Relaxed structures: Al0.75Ga0.25As0.25Sb0.75/In0.125Ga0.875As0.625Sb0.375 on InP(001)

Each layer is strained to the substrate's lattice, and an alloy is one quasirandom cell.

A superlattice of the two layers (Al16As22Ga30In2Sb26), relaxed in r2SCAN:
96
Lattice="8.3226 0 0 0 8.3226 0 0 0 36.0964" pbc="T T T"
Ga 0 4.154 0.638
Al 0.096 0.014 0.669
Ga 4.063 0.087 0.739
Al 4.167 4.041 0.663
As 2.062 0.029 2.196
Sb 6.246 0.018 2.2
Sb 2.076 4.148 2.224
Sb 6.249 4.138 2.264
Ga 2.065 1.99 3.715
Al 2.093 6.362 3.674
Ga 6.246 2.042 3.84
Al 6.218 6.274 3.817
Sb 0.041 6.291 5.326
Sb 0.036 2.037 5.361
Sb 4.115 2.039 5.374
Sb 4.108 6.288 5.389
Al 0.016 4.173 6.879
Al 4.139 4.16 6.946
Al 0.103 8.315 7.004
Al 4.042 0.005 7.07
Sb 6.271 -0.001 8.514
Sb 2.043 4.162 8.533
Sb 6.274 4.164 8.527
As 2.034 8.321 8.536
Al 1.974 1.977 10.024
Al 1.975 6.345 10.029
Al 6.36 2.058 10.135
Al 6.358 6.266 10.14
As 0.044 2.041 11.572
Sb 4.129 2.026 11.563
As 0.044 6.282 11.577
Sb 4.129 6.293 11.567
Ga 0.042 4.156 12.929
Al 0.088 0.005 13.035
Al 4.14 4.158 13.074
Ga 4.072 0 13.219
As 2.031 0.002 14.608
Sb 2.044 4.163 14.617
Sb 6.29 4.163 14.567
Sb 6.278 8.319 14.634
Ga 2.059 1.987 16.094
Al 2.047 6.352 16.106
Ga 6.255 2.097 16.18
Al 6.271 6.222 16.214
Sb 0.022 2.074 17.729
Sb 4.133 2.079 17.716
Sb 4.127 6.237 17.736
Sb 0.033 6.241 17.797
Ga 0.004 0.026 19.325
Ga 4.155 0.002 19.31
Ga 0.037 4.127 19.349
Ga 4.123 4.154 19.343
As 2.075 0.012 20.703
As 6.245 0.012 20.658
As 6.248 4.139 20.692
As 2.072 4.141 20.79
Ga 6.301 6.264 22.015
Ga 6.24 2.045 22.079
Ga 2.003 6.278 22.102
Ga 2.081 2.032 22.16
As 4.202 1.986 23.502
As 8.284 1.991 23.487
As 8.275 6.337 23.48
Sb 4.192 6.314 23.563
Ga 8.232 0.007 24.968
In 8.245 4.165 24.972
Ga 4.27 0.114 25.093
In 4.26 4.03 25.12
Sb 2.052 0.046 26.538
As 6.288 0.042 26.532
Sb 2.043 4.127 26.729
As 6.302 4.133 26.72
Ga 6.251 6.287 27.962
Ga 6.344 2.048 28.072
Ga 2.084 6.297 28.133
Ga 1.956 2.032 28.252
Sb 4.194 2.055 29.634
As 8.267 2.056 29.642
Sb 4.21 6.268 29.632
Sb 8.282 6.267 29.626
Ga 8.294 0.1 31.128
Ga 8.286 4.06 31.095
Ga 4.185 0.004 31.239
Ga 4.191 4.157 31.197
As 2.04 0.029 32.523
As 2.044 4.132 32.489
As 6.281 0.029 32.576
As 6.275 4.132 32.58
Ga 1.968 6.233 33.84
Ga 2.067 2.089 33.932
Ga 6.356 6.257 33.905
Ga 6.252 2.063 33.997
As 4.135 2.052 35.335
Sb 4.139 6.252 35.321
As 0.023 2.079 35.364
As 0.026 6.249 35.366
